Relaxed structures from a DFT study of interstitial H in amorphous InGaZnO4 of low density (5.24 g/cm³)

They can include metastable forms and reference structures, such as a clean host or a free molecule. Learned potentials proposed many of the starting structures, and made any amorphous part.

A periodic cell (24 Ga, 1 H, 24 In, 96 O and 24 Zn atoms, charge +1), relaxed in r2SCAN:
169
Lattice="13.4899 0 0 0 13.4899 0 0 0 13.4899" pbc="T T T"
O 11.672 8.385 0.04
In 4.831 2.88 0.081
O 5.887 7.845 0.121
O 10.107 11.27 0.365
O 9.222 3.027 0.473
O 5.554 0.835 0.562
In 7.61 1.679 0.608
Zn 8.231 12.214 0.598
O 2.939 2.218 0.787
O 7.164 10.653 0.754
Ga 7.527 7.505 0.937
O 7.957 5.757 1.137
O 0.565 9.189 1.373
In 3.771 0.229 1.546
O 8.865 0.281 1.463
O 6.415 3.351 1.49
O 10.902 4.923 1.482
O 2.649 6.586 1.516
Zn 0.77 6.171 1.588
O 0.612 4.126 1.739
Ga 12.409 8.476 1.75
Zn 2.422 8.667 1.838
O 3.272 10.474 1.8
Zn 10.786 0.477 1.854
Ga 10.029 3.419 2.077
Ga 10.393 10.99 2.234
Ga 7.31 10.134 2.473
O 11.276 2.175 2.614
O 7.615 8.242 2.644
In 1.803 2.768 2.701
O 12.825 6.922 2.657
O 11.122 9.364 2.712
In 7.083 4.8 2.875
O 5.546 6.281 2.858
O 11.325 12.388 2.925
O 2.411 0.791 2.998
Ga 11.404 5.791 2.988
O 8.872 10.646 3.208
In 3.535 5.881 3.334
Ga 4.134 10.915 3.35
O 4.502 12.742 3.336
O 8.764 3.604 3.35
O 5.725 9.929 3.355
O 3.614 8.048 3.51
Ga 5.584 8.035 3.511
O 3.317 3.835 3.631
Zn 9.504 8.597 3.657
O 0.446 2.268 4.226
Ga 12.15 2.723 4.157
O 10.346 6.83 4.213
O 11.899 4.56 4.312
Ga 3.515 0.441 4.425
Zn 11.879 11.921 4.651
O 7.376 5.311 4.904
O 3.242 10.533 4.884
Zn 8.752 3.762 5.226
O 4.362 1.785 5.305
Zn 3.293 8.66 5.326
O 5.683 7.957 5.387
O 11.747 1.515 5.511
Ga 3.778 3.576 5.538
O 3.68 5.608 5.499
Zn 8.806 6.5 5.632
O 8.722 8.773 5.583
O 0.025 12.291 5.585
In 0.357 0.86 5.761
In 11.702 6.044 5.922
Zn 2.035 11.619 5.861
O 2.536 0.003 5.955
O 11.342 10.724 6.146
In 5.703 5.907 6.222
O 9.928 4.999 6.405
O 5.413 3.884 6.544
Ga 7.054 8.597 6.465
O 8.655 2.475 6.608
O 2.243 3.528 6.642
Ga 10.213 9.326 6.614
Zn 2.003 5.709 6.725
O 2.463 7.808 6.742
Zn 10.369 1.561 6.822
O 0.008 5.918 6.836
Zn 4.124 0.863 7.058
O 7.456 6.864 7.136
O 10.958 7.73 7.115
Zn 13.112 10.936 7.106
O 1.504 10.655 7.412
O 5.987 0.665 7.547
In 6.779 2.668 7.546
O 0.325 1.306 7.822
O 6.459 9.618 7.823
Ga 1.817 8.961 7.99
Ga 1.802 2.54 8.117
Ga 9.769 4.295 8.108
O 10.73 0.111 8.163
O 9.616 10.088 8.219
Zn 10.501 11.744 8.181
O 10.877 2.835 8.406
O 7.989 4.343 8.644
O 5.198 6.716 8.609
Zn 13.388 6.686 8.568
O 0.118 8.636 8.642
O 3.268 1.574 8.664
O 2.186 5.77 8.726
Zn 12.704 0.004 8.849
O 12.453 11.542 8.902
Zn 10.451 7.612 9.015
Zn 5.074 8.932 9.025
Ga 6.735 0.028 9.08
Zn 12.641 2.84 9.088
O 10.692 5.625 9.054
In 7.168 6.269 9.212
O 8.029 1.336 9.437
Ga 3.558 6.718 9.393
O 3.138 8.64 9.403
In 7.908 9.737 9.426
O 5.764 3.065 9.456
O 0.905 3.313 9.514
O 7.638 11.981 9.491
O 8.628 7.666 9.744
In 10.094 1.266 9.91
Ga 4.503 1.876 9.996
H 10.835 5.425 10
In 12.743 9.859 10.163
O 5.338 0.228 10.316
O 13.164 5.976 10.316
O 12.227 1.238 10.406
In 7.596 3.204 10.523
O 6.28 8.873 10.5
In 1.456 5.026 10.608
O 11.137 8.538 10.649
O 9.624 2.974 11.046
Ga 8.416 12.229 11.14
O 7.511 5.414 11.232
O 3.058 6.463 11.205
O 10.108 12.923 11.152
Zn 2.206 8.351 11.298
O 0.352 8.648 11.515
O 8.579 10.399 11.453
Zn 8.895 6.853 11.552
O 3.848 2.152 11.697
O 10.548 5.92 11.84
In 12.355 7.077 11.917
O 12.095 10.846 12.036
Ga 12.586 1.417 12.214
O 5.194 11.01 12.201
O 0.909 0.993 12.329
O 1.534 3.877 12.343
O 1.587 10.977 12.29
In 5.388 13.079 12.285
O 6.759 2.789 12.416
In 6.654 9.518 12.443
Zn 1.523 12.765 12.434
Ga 2.237 2.229 12.527
In 10.234 9.459 12.477
O 7.51 13.122 12.45
In 10.397 4.079 12.649
Ga 11.136 12.306 12.586
O 12.276 3.135 12.77
O 8.528 8.189 12.991
O 3.075 8.606 13.029
Zn 0.196 9.852 13.083
In 6.923 4.79 13.154
O 4.851 4.936 13.184
In 3.457 10.645 13.233
O 3.374 12.864 13.207
O 0.008 6.001 13.275
In 4.007 6.777 13.266
O 11.795 0.274 13.43
Ga 0.094 4.206 13.481

A periodic cell (24 Ga, 1 H, 24 In, 96 O and 24 Zn atoms, charge +1), relaxed in HSE06:
169
Lattice="13.4899 0 0 0 13.4899 0 0 0 13.4899" pbc="T T T"
O 11.658 8.381 0.04
In 4.838 2.893 0.054
O 5.894 7.843 0.101
O 10.11 11.282 0.38
O 5.564 0.857 0.543
O 9.246 3.031 0.468
In 7.606 1.729 0.649
Zn 8.229 12.237 0.591
O 2.956 2.246 0.768
O 7.198 10.647 0.764
Ga 7.533 7.514 0.919
O 7.927 5.757 1.098
O 0.545 9.204 1.377
In 3.799 0.266 1.538
O 8.844 0.309 1.466
O 6.393 3.357 1.488
O 10.896 4.945 1.52
O 2.65 6.586 1.523
Zn 0.77 6.151 1.574
O 0.619 4.106 1.71
Ga 12.403 8.47 1.745
Zn 2.402 8.674 1.836
O 3.265 10.471 1.811
Zn 10.769 0.476 1.885
Ga 10.045 3.429 2.073
Ga 10.387 10.984 2.243
Ga 7.322 10.125 2.478
O 11.273 2.178 2.629
O 7.636 8.239 2.624
In 1.799 2.776 2.702
O 12.841 6.925 2.653
O 11.115 9.357 2.704
In 7.101 4.803 2.835
O 5.553 6.277 2.879
O 11.312 12.377 2.944
O 2.444 0.823 2.974
Ga 11.435 5.792 3.013
O 8.872 10.645 3.224
O 8.749 3.578 3.32
In 3.543 5.88 3.328
O 5.722 9.921 3.33
Ga 4.139 10.923 3.345
O 4.498 12.751 3.32
O 3.61 8.035 3.515
Ga 5.569 8.039 3.509
O 3.286 3.852 3.638
Zn 9.511 8.583 3.66
O 0.448 2.236 4.218
Ga 12.16 2.717 4.163
O 10.384 6.825 4.239
O 11.927 4.554 4.33
Ga 3.52 0.452 4.412
Zn 11.884 11.896 4.664
O 7.415 5.308 4.852
O 3.248 10.535 4.874
Zn 8.741 3.734 5.203
O 4.354 1.79 5.306
Zn 3.253 8.663 5.314
O 5.715 7.944 5.368
O 11.751 1.519 5.518
Ga 3.778 3.582 5.538
O 3.709 5.61 5.487
Zn 8.829 6.485 5.636
O 8.735 8.736 5.601
O 0.023 12.285 5.597
In 0.343 0.846 5.76
O 2.54 0.003 5.929
In 11.706 6.024 5.938
Zn 2.051 11.62 5.867
In 5.748 5.876 6.109
O 11.346 10.701 6.166
O 9.935 4.976 6.409
O 5.441 3.882 6.515
Ga 7.06 8.569 6.472
O 8.623 2.435 6.568
O 2.259 3.543 6.648
Ga 10.218 9.303 6.631
O 2.438 7.818 6.742
Zn 10.351 1.546 6.816
Zn 2.015 5.719 6.753
O 0.003 5.925 6.849
Zn 4.118 0.847 7.053
O 7.423 6.817 7.117
O 10.964 7.711 7.134
Zn 13.136 10.913 7.123
O 1.534 10.655 7.417
In 6.774 2.648 7.529
O 5.981 0.656 7.556
O 0.334 1.298 7.81
O 6.477 9.594 7.82
Ga 1.834 8.968 8.011
Ga 1.801 2.545 8.108
Ga 9.773 4.289 8.117
Zn 10.523 11.727 8.147
O 10.728 0.102 8.163
O 9.612 10.078 8.219
O 10.861 2.822 8.397
O 7.994 4.313 8.638
Zn 13.365 6.732 8.56
O 0.118 8.675 8.642
O 3.263 1.576 8.656
O 2.236 5.758 8.747
O 5.22 6.773 8.744
O 12.46 11.529 8.907
Zn 12.701 13.486 8.855
Zn 10.42 7.603 9.028
Ga 6.727 0.022 9.089
Zn 12.635 2.813 9.068
O 10.67 5.614 9.08
Zn 5.096 8.914 9.05
In 7.174 6.226 9.188
O 8.03 1.316 9.448
O 5.776 3.034 9.441
O 3.129 8.64 9.422
In 7.909 9.75 9.427
O 0.888 3.336 9.477
Ga 3.565 6.725 9.455
O 7.638 11.982 9.493
O 8.589 7.657 9.727
In 10.091 1.252 9.902
Ga 4.498 1.868 9.988
H 10.789 5.431 10.03
In 12.719 9.852 10.174
O 5.33 0.225 10.328
O 13.177 6.023 10.312
O 12.222 1.234 10.404
In 7.592 3.178 10.515
O 6.289 8.993 10.525
In 1.437 5.032 10.584
O 11.125 8.531 10.658
O 9.614 2.956 11.026
Ga 8.424 12.225 11.134
O 7.517 5.401 11.208
O 3.023 6.47 11.244
O 10.103 12.941 11.168
Zn 2.188 8.363 11.323
Zn 8.892 6.853 11.538
O 0.332 8.665 11.523
O 8.609 10.404 11.453
O 3.842 2.191 11.678
O 10.545 5.9 11.831
In 12.343 7.078 11.923
O 12.071 10.847 12.034
Ga 12.592 1.414 12.211
O 0.918 1.013 12.318
O 1.498 3.88 12.307
O 1.589 10.998 12.321
O 5.187 11.022 12.277
In 5.397 13.074 12.291
O 6.774 2.818 12.423
O 7.502 13.097 12.438
Ga 2.239 2.255 12.52
In 6.66 9.545 12.464
In 10.234 9.465 12.485
Zn 1.552 12.791 12.453
In 10.382 4.055 12.61
Ga 11.127 12.31 12.592
O 12.258 3.129 12.762
O 8.536 8.189 12.978
O 3.074 8.617 13.048
In 6.891 4.826 13.109
Zn 0.186 9.874 13.085
O 4.838 4.952 13.18
O 3.388 12.881 13.226
O 13.467 5.992 13.278
In 3.997 6.791 13.273
In 3.442 10.655 13.258
O 11.814 0.266 13.424
Ga 0.076 4.202 13.463

A periodic cell (24 Ga, 24 In, 96 O and 24 Zn atoms), relaxed in r2SCAN:
168
Lattice="13.4899 0 0 0 13.4899 0 0 0 13.4899" pbc="T T T"
In 4.916 2.823 0.088
Ga 0.135 4.149 0.056
O 11.642 8.281 0.059
O 10.112 11.221 0.328
O 5.614 0.756 0.488
Zn 8.233 12.153 0.55
O 9.407 2.684 0.613
O 7.21 10.519 0.653
In 7.588 1.692 0.833
O 3.005 2.156 0.802
Ga 7.633 7.387 0.882
O 7.933 5.579 0.982
O 0.578 9.135 1.343
In 3.832 0.191 1.52
O 2.613 6.593 1.496
O 8.803 0.16 1.553
O 10.79 4.837 1.588
Zn 0.761 6.122 1.645
O 6.243 3.101 1.733
Ga 12.421 8.436 1.738
Zn 10.76 0.435 1.813
O 0.662 4.09 1.802
O 3.279 10.434 1.784
Zn 2.402 8.66 1.911
Ga 10.063 3.258 2.241
Ga 10.418 10.974 2.188
Ga 7.349 10.048 2.381
O 7.631 8.156 2.551
O 11.35 2.069 2.708
In 1.858 2.685 2.711
O 5.557 6.259 2.705
O 12.809 6.881 2.658
O 11.177 9.369 2.69
In 7.042 4.704 2.765
O 11.366 12.357 2.866
O 2.47 0.707 3
Ga 11.4 5.759 3.039
O 8.89 10.574 3.14
In 3.569 5.828 3.25
O 5.753 9.866 3.243
O 8.645 3.393 3.331
Ga 4.174 10.868 3.327
O 4.58 12.684 3.296
Ga 5.602 7.982 3.425
O 3.629 8.004 3.466
O 3.376 3.787 3.58
Zn 9.573 8.612 3.64
O 10.319 6.828 4.145
Ga 12.232 2.682 4.226
O 0.522 2.214 4.256
O 11.923 4.518 4.327
Ga 3.587 0.358 4.422
Zn 11.96 11.837 4.561
O 7.368 5.311 4.757
O 3.324 10.459 4.877
Zn 8.658 3.708 5.178
O 4.409 1.746 5.275
O 5.694 7.961 5.301
Zn 3.406 8.587 5.323
O 3.795 5.6 5.374
O 11.791 1.463 5.546
Ga 3.885 3.556 5.466
Zn 8.81 6.496 5.496
O 8.729 8.764 5.52
O 0.107 12.224 5.529
In 0.392 0.771 5.777
O 11.411 10.615 5.943
Zn 2.09 11.515 5.893
In 11.684 5.97 6.029
O 2.716 13.346 5.977
In 5.749 5.891 6.114
O 9.866 4.954 6.202
Ga 7.074 8.596 6.384
O 5.51 3.87 6.492
O 2.421 3.665 6.619
Ga 10.236 9.356 6.558
O 8.756 2.585 6.722
Zn 2.046 5.67 6.67
O 2.538 7.684 6.7
O 0.045 5.809 6.801
Zn 10.423 1.425 6.854
Zn 4.261 0.813 7.036
O 7.453 6.839 7.032
O 10.983 7.748 7.026
Zn 13.063 10.961 7.083
O 1.436 10.453 7.326
O 6.141 0.72 7.589
In 6.815 2.737 7.632
O 0.57 1.484 7.651
O 6.438 9.566 7.757
Ga 9.773 4.116 7.869
Ga 1.772 8.785 7.932
O 10.234 0.053 8.149
Ga 1.973 2.626 8.054
O 9.578 10.099 8.12
O 10.986 2.759 8.433
Zn 10.547 11.754 8.363
O 3.453 1.655 8.585
O 8.058 4.325 8.646
Zn 13.396 6.388 8.606
O 5.177 6.655 8.581
O 10.805 5.51 8.666
O 2.103 5.728 8.739
O 0.224 8.297 8.765
O 12.312 11.161 8.832
Zn 10.476 7.431 8.892
Zn 12.889 2.24 9.008
Zn 5.082 8.84 8.961
Ga 6.851 0.069 9.14
In 7.19 6.248 9.093
In 7.931 9.709 9.331
Ga 3.529 6.641 9.359
O 3.148 8.561 9.358
O 7.624 11.943 9.495
O 5.855 3.108 9.56
O 1.08 3.156 9.573
O 8.675 7.62 9.621
O 8.096 1.349 9.727
In 10.204 1.223 9.905
Ga 4.577 1.889 10.01
In 12.713 9.646 10.094
O 5.383 0.226 10.311
Zn 11.195 4.602 10.283
O 13.007 5.615 10.394
O 6.326 8.801 10.412
O 12.186 1.299 10.568
In 7.729 3.26 10.611
In 1.474 4.875 10.623
O 11.131 8.32 10.658
O 9.867 3.23 11.038
O 7.537 5.487 11.093
Ga 8.473 12.144 11.109
O 10.159 12.834 11.136
O 3.014 6.378 11.177
Zn 2.22 8.351 11.193
Zn 9.003 6.856 11.413
O 8.618 10.297 11.384
O 0.361 8.543 11.53
O 3.89 2.156 11.703
O 10.574 5.803 11.888
In 12.384 7.007 11.964
O 12.092 10.721 12.034
O 5.21 10.904 12.18
In 5.441 12.977 12.241
Ga 12.567 1.432 12.322
O 1.583 10.958 12.291
O 1.563 3.83 12.417
In 6.688 9.403 12.355
Zn 1.509 12.749 12.445
O 7.541 13 12.411
O 0.907 0.984 12.458
In 10.269 9.412 12.454
Ga 2.283 2.179 12.551
O 6.892 3.022 12.562
Ga 11.191 12.24 12.553
O 12.243 3.135 12.94
In 6.644 5.159 12.896
O 8.597 8.091 12.938
O 3.127 8.596 12.903
In 10.324 4.1 12.993
Zn 0.204 9.817 13.05
O 4.663 4.865 13.244
In 3.865 6.729 13.225
In 3.456 10.619 13.214
O 3.408 12.821 13.177
O 0.008 5.943 13.33
O 6.006 7.494 13.364
O 11.797 0.195 13.469

A periodic cell (24 Ga, 24 In, 96 O and 24 Zn atoms), relaxed in HSE06:
168
Lattice="13.4899 0 0 0 13.4899 0 0 0 13.4899" pbc="T T T"
Ga 0.13 4.135 0.041
In 4.92 2.838 0.069
O 11.635 8.281 0.055
O 10.118 11.223 0.34
O 5.616 0.774 0.474
Zn 8.238 12.166 0.549
O 9.382 2.709 0.603
O 7.236 10.517 0.664
In 7.579 1.709 0.85
O 3.018 2.173 0.79
Ga 7.622 7.399 0.866
O 7.906 5.592 0.966
O 0.562 9.143 1.345
In 3.849 0.219 1.516
O 8.796 0.183 1.55
O 2.617 6.586 1.5
O 10.777 4.833 1.594
Zn 0.763 6.102 1.624
O 6.234 3.111 1.723
Ga 12.415 8.428 1.731
Zn 10.763 0.42 1.829
O 0.674 4.068 1.778
O 3.271 10.432 1.793
Zn 2.389 8.663 1.911
Ga 10.05 3.256 2.229
Ga 10.414 10.962 2.195
Ga 7.354 10.043 2.388
O 7.636 8.157 2.536
O 12.811 6.872 2.637
O 11.328 2.069 2.712
In 1.856 2.689 2.718
In 7.053 4.707 2.736
O 5.56 6.256 2.726
O 11.168 9.355 2.682
O 11.365 12.336 2.877
O 2.506 0.737 2.995
Ga 11.412 5.75 3.035
O 8.889 10.572 3.149
In 3.576 5.828 3.244
O 5.747 9.864 3.221
O 8.631 3.381 3.313
Ga 4.175 10.875 3.323
O 4.581 12.69 3.277
Ga 5.592 7.989 3.418
O 3.627 7.993 3.462
O 3.343 3.806 3.592
Zn 9.573 8.597 3.64
O 0.505 2.185 4.238
Ga 12.223 2.68 4.217
O 10.349 6.819 4.154
O 11.935 4.514 4.323
Ga 3.612 0.369 4.419
Zn 11.976 11.807 4.567
O 7.405 5.316 4.714
O 3.325 10.454 4.864
Zn 8.663 3.7 5.161
O 4.411 1.761 5.28
O 5.717 7.958 5.283
Zn 3.386 8.583 5.311
O 3.822 5.605 5.359
O 11.776 1.477 5.546
Ga 3.887 3.566 5.469
Zn 8.832 6.493 5.506
O 8.735 8.739 5.534
O 0.113 12.235 5.538
In 0.345 0.774 5.772
Zn 2.119 11.518 5.911
In 5.79 5.872 6.012
In 11.684 5.967 6.018
O 11.428 10.588 5.951
O 2.778 13.324 5.971
O 9.878 4.94 6.2
Ga 7.075 8.578 6.39
O 5.532 3.881 6.473
O 2.436 3.687 6.63
Ga 10.241 9.344 6.566
O 8.735 2.583 6.71
Zn 2.043 5.683 6.69
O 2.524 7.694 6.701
O 0.029 5.821 6.801
Zn 10.396 1.419 6.852
Zn 4.27 0.788 7.039
O 7.42 6.807 7.022
O 10.969 7.73 7.026
Zn 13.083 10.95 7.096
O 1.457 10.455 7.336
O 6.151 0.724 7.605
O 0.587 1.479 7.629
In 6.805 2.737 7.622
O 6.449 9.547 7.758
Ga 9.768 4.105 7.866
Ga 1.98 2.626 8.043
Ga 1.784 8.791 7.951
O 9.571 10.096 8.115
O 10.244 0.05 8.156
O 10.977 2.751 8.428
Zn 10.554 11.746 8.359
O 3.458 1.659 8.581
O 8.053 4.304 8.643
Zn 13.4 6.413 8.603
O 10.766 5.501 8.676
O 5.188 6.693 8.714
O 2.109 5.748 8.76
O 0.222 8.319 8.764
O 12.314 11.144 8.84
Zn 10.441 7.418 8.89
Zn 12.895 2.218 8.994
Zn 5.097 8.83 8.992
In 7.19 6.214 9.078
Ga 6.857 0.075 9.155
In 7.93 9.724 9.332
Ga 3.522 6.653 9.414
O 3.137 8.567 9.38
O 1.07 3.176 9.537
O 7.637 11.953 9.497
O 5.87 3.08 9.554
O 8.637 7.616 9.61
O 8.108 1.335 9.76
In 10.21 1.222 9.901
Ga 4.578 1.881 10.007
In 12.69 9.632 10.098
O 5.382 0.221 10.322
Zn 11.18 4.616 10.288
O 13.001 5.63 10.391
O 6.333 8.913 10.437
O 12.183 1.306 10.566
In 7.732 3.246 10.611
In 1.451 4.875 10.61
O 11.118 8.311 10.662
O 9.862 3.23 11.039
O 7.537 5.475 11.084
Ga 8.483 12.147 11.108
O 2.977 6.377 11.21
Zn 2.205 8.365 11.221
O 10.157 12.853 11.158
Zn 8.994 6.856 11.407
O 8.647 10.307 11.384
O 0.338 8.545 11.53
O 3.887 2.172 11.693
O 10.568 5.797 11.9
In 12.373 7.006 11.969
O 12.076 10.719 12.035
O 5.205 10.918 12.244
In 5.441 12.975 12.248
Ga 12.576 1.419 12.317
O 1.594 10.957 12.303
O 0.918 0.986 12.439
O 1.54 3.818 12.386
In 6.696 9.434 12.374
Zn 1.54 12.754 12.442
O 7.53 12.976 12.407
Ga 2.288 2.186 12.549
In 10.267 9.413 12.457
O 6.885 3.034 12.556
Ga 11.186 12.237 12.56
O 12.239 3.116 12.944
In 6.646 5.162 12.875
O 8.597 8.097 12.93
O 3.127 8.597 12.924
In 10.335 4.086 12.984
Zn 0.197 9.827 13.046
O 4.677 4.883 13.237
In 3.865 6.735 13.229
In 3.448 10.62 13.236
O 3.416 12.827 13.198
O 13.475 5.924 13.323
O 6.002 7.515 13.355
O 11.817 0.182 13.466

A periodic cell (24 Ga, 1 H, 24 In, 96 O and 24 Zn atoms, charge +1), relaxed in r2SCAN:
169
Lattice="13.4899 0 0 0 13.4899 0 0 0 13.4899" pbc="T T T"
O 11.726 8.411 0.04
In 4.85 2.862 0.065
O 5.904 7.824 0.116
O 10.126 11.254 0.358
O 5.572 0.817 0.548
O 9.243 3.021 0.464
In 7.632 1.669 0.6
Zn 8.249 12.202 0.59
O 7.175 10.646 0.747
O 2.957 2.2 0.775
Ga 7.546 7.485 0.928
O 7.973 5.738 1.132
O 0.598 9.171 1.378
In 3.79 0.212 1.533
O 8.884 0.268 1.452
O 6.428 3.333 1.479
O 10.937 4.912 1.498
O 2.669 6.569 1.508
Zn 0.787 6.161 1.567
O 0.629 4.113 1.734
Ga 12.439 8.47 1.764
O 3.3 10.46 1.793
Zn 10.803 0.468 1.85
Zn 2.446 8.655 1.851
Ga 10.052 3.412 2.069
Ga 10.415 10.976 2.227
Ga 7.329 10.118 2.463
O 11.295 2.162 2.614
O 12.852 6.905 2.65
O 7.627 8.225 2.636
In 1.821 2.753 2.693
O 11.149 9.356 2.719
In 7.101 4.779 2.866
O 5.563 6.26 2.853
O 11.34 12.378 2.919
O 2.428 0.776 2.985
Ga 11.43 5.779 3.004
O 8.893 10.623 3.197
O 8.777 3.58 3.339
In 3.551 5.865 3.325
Ga 4.16 10.904 3.343
O 4.523 12.732 3.325
O 5.747 9.915 3.351
O 3.635 8.033 3.503
Ga 5.608 8.018 3.497
O 3.334 3.819 3.625
Zn 9.524 8.581 3.654
O 0.468 2.257 4.225
Ga 12.171 2.714 4.156
O 10.362 6.821 4.215
O 11.918 4.548 4.33
Ga 3.531 0.427 4.413
Zn 11.892 11.911 4.645
O 7.392 5.298 4.892
O 3.27 10.52 4.878
Zn 8.773 3.744 5.215
O 4.379 1.768 5.296
Zn 3.351 8.648 5.328
O 5.688 7.947 5.378
O 11.769 1.5 5.508
Ga 3.8 3.558 5.53
O 3.697 5.593 5.492
Zn 8.818 6.485 5.624
O 8.726 8.761 5.578
O 0.043 12.275 5.575
In 0.375 0.843 5.755
Zn 2.055 11.604 5.845
O 2.553 13.48 5.944
In 11.71 6.029 5.951
O 11.35 10.722 6.143
In 5.721 5.887 6.206
O 9.929 4.978 6.394
O 5.437 3.865 6.534
Ga 7.061 8.582 6.459
O 8.672 2.445 6.588
O 2.274 3.524 6.647
Ga 10.219 9.32 6.604
Zn 2.025 5.701 6.705
Zn 10.385 1.541 6.812
O 0.042 5.92 6.811
O 2.517 7.808 6.752
Zn 4.148 0.842 7.047
O 7.455 6.847 7.13
O 10.97 7.733 7.104
Zn 13.13 10.922 7.094
O 1.524 10.654 7.404
O 6.008 0.646 7.537
In 6.807 2.648 7.535
O 0.347 1.289 7.822
O 6.47 9.595 7.825
Ga 1.856 8.967 7.985
Ga 1.833 2.524 8.112
Ga 9.812 4.281 8.109
O 10.755 0.095 8.152
O 9.625 10.08 8.208
Zn 10.518 11.729 8.163
O 10.907 2.813 8.399
O 8.036 4.336 8.645
O 5.192 6.685 8.617
Zn 13.486 6.687 8.552
O 0.161 8.628 8.643
O 3.295 1.553 8.655
O 2.128 5.814 8.729
Zn 12.726 13.461 8.846
O 12.471 11.516 8.892
O 10.81 5.619 8.956
Zn 10.484 7.584 9.013
Zn 5.094 8.906 9.032
Ga 6.756 0.009 9.07
Zn 12.682 2.775 9.062
In 7.171 6.25 9.208
O 8.051 1.322 9.419
O 5.791 3.053 9.441
Ga 3.548 6.707 9.392
O 3.159 8.636 9.413
In 7.931 9.711 9.42
O 0.932 3.301 9.504
O 7.654 11.961 9.483
H 11.449 5.381 9.656
O 8.657 7.631 9.72
In 10.115 1.245 9.9
Ga 4.53 1.862 9.986
In 12.761 9.838 10.16
O 5.363 0.215 10.308
O 13.095 5.911 10.28
O 12.25 1.208 10.399
In 7.62 3.19 10.512
O 6.313 8.831 10.497
In 1.431 5.016 10.619
O 11.154 8.52 10.645
O 9.644 2.948 11.037
Ga 8.435 12.208 11.13
O 10.126 12.908 11.143
O 7.526 5.398 11.222
O 3.044 6.435 11.2
Zn 2.224 8.347 11.298
O 8.6 10.379 11.442
Zn 8.915 6.835 11.533
O 0.364 8.607 11.504
O 3.865 2.14 11.683
In 12.354 7.056 11.921
O 10.542 5.96 11.971
O 12.113 10.834 12.02
Ga 12.604 1.399 12.209
O 5.21 10.986 12.184
O 0.926 0.965 12.322
O 1.534 3.844 12.334
O 1.597 10.943 12.291
In 5.409 13.056 12.275
O 6.781 2.774 12.404
In 6.673 9.497 12.438
Zn 1.534 12.733 12.43
O 7.529 13.102 12.439
Ga 2.254 2.203 12.514
In 10.25 9.44 12.476
In 10.409 4.069 12.622
Ga 11.153 12.29 12.576
O 12.285 3.117 12.761
O 8.539 8.183 12.985
O 3.103 8.587 13.015
In 6.942 4.776 13.145
Zn 0.199 9.813 13.079
O 4.869 4.918 13.168
O 0.053 5.978 13.239
In 3.476 10.625 13.226
O 3.39 12.843 13.195
In 4.021 6.756 13.261
O 11.811 0.257 13.424
Ga 0.102 4.182 13.482
